Relaxed crystal structures

Ni2SiS4 (Fd-3m), relaxed in r2SCAN:
{"group": "Fd-3m", "origin": 2, "cell": {"a": 9.71}, "sites": [["Si", "8a", 0.125, 0.125, 0.125], ["Ni", "16d", 0.5, 0.5, 0.5], ["S", "32e", 0.2541, 0.2541, 0.2541]]}

CoRh2Te4 (Fd-3m), relaxed in r2SCAN:
{"group": "Fd-3m", "origin": 2, "cell": {"a": 11.002}, "sites": [["Co", "8a", 0.125, 0.125, 0.125], ["Rh", "16d", 0.5, 0.5, 0.5], ["Te", "32e", 0.259, 0.259, 0.259]]}

CoIr2Te4 (Fd-3m), relaxed in r2SCAN:
{"group": "Fd-3m", "origin": 2, "cell": {"a": 11.071}, "sites": [["Co", "8a", 0.125, 0.125, 0.125], ["Ir", "16d", 0.5, 0.5, 0.5], ["Te", "32e", 0.2603, 0.2603, 0.2603]]}

RhIr2S4 (Fd-3m), relaxed in r2SCAN:
{"group": "Fd-3m", "origin": 2, "cell": {"a": 9.877}, "sites": [["Rh", "8a", 0.125, 0.125, 0.125], ["Ir", "16d", 0.5, 0.5, 0.5], ["S", "32e", 0.2605, 0.2605, 0.2605]]}

CoIr2Te4 (Fd-3m), relaxed in HSE06:
{"group": "Fd-3m", "origin": 2, "cell": {"a": 11.17}, "sites": [["Co", "8a", 0.125, 0.125, 0.125], ["Ir", "16d", 0.5, 0.5, 0.5], ["Te", "32e", 0.2635, 0.2635, 0.2635]]}
